Relaxed point defects in Sc6Ni16Si7 (Fm-3m)

Each is one defect in a periodic cell, named by the atoms that it adds and removes. Nearby atoms may have rearranged, and its site needn't be the most stable one. Unless it was free, the lattice is the bulk crystal's, which may come from another functional.

One interstitial C atom (CNi32Sc12Si14, net moment 0.7 μB), relaxed in r2SCAN with the lattice free:
59
Lattice="-5.6772 0 5.6772 5.6772 0 5.6772 0 11.3539 0" pbc="T T T"
Ni 1.341 1.334 1.367
Ni 1.341 9.986 1.367
Ni 1.9 3.75 1.927
Ni 1.9 7.57 1.927
Sc -0.015 5.66 2.422
Si -0.015 2.817 2.842
Si 2.823 5.66 2.849
Si -0.015 8.503 2.842
Si 2.823 11.337 2.849
Sc -0.015 11.337 3.415
Ni -1.96 1.932 3.744
Ni 1.929 1.932 3.744
Ni -1.96 9.388 3.744
Ni 1.929 9.388 3.744
Ni 3.746 3.75 3.772
Ni 3.746 7.57 3.772
Ni 4.306 1.334 4.332
Ni -1.369 4.298 4.335
Ni 1.338 4.298 4.335
Ni -1.369 7.022 4.335
Ni 1.338 7.022 4.335
Ni 4.306 9.986 4.332
Sc -0.015 2.254 5.688
Si -2.862 2.817 5.688
Si 2.831 2.817 5.688
Sc 5.662 3.257 5.688
Sc -3.281 5.66 5.688
Si -0.015 5.66 5.688
Sc 3.251 5.66 5.688
Sc 5.662 8.064 5.688
Si -2.862 8.503 5.688
Si 2.831 8.503 5.688
Sc -0.015 9.066 5.688
Sc -2.289 11.337 5.688
C -0.015 11.337 5.688
Sc 2.258 11.337 5.688
Si 5.662 11.337 5.688
Ni 4.306 1.334 7.044
Ni -1.369 4.298 7.041
Ni 1.338 4.298 7.041
Ni -1.369 7.022 7.041
Ni 1.338 7.022 7.041
Ni 4.306 9.986 7.044
Ni -1.96 1.932 7.633
Ni 1.929 1.932 7.633
Ni 3.746 3.75 7.604
Ni 3.746 7.57 7.604
Ni -1.96 9.388 7.633
Ni 1.929 9.388 7.633
Sc -0.015 11.337 7.961
Si -0.015 2.817 8.535
Si 2.823 5.66 8.527
Si -0.015 8.503 8.535
Si 2.823 11.337 8.527
Sc -0.015 5.66 8.954
Ni 1.9 3.75 9.45
Ni 1.9 7.57 9.45
Ni 1.341 1.334 10.009
Ni 1.341 9.986 10.009
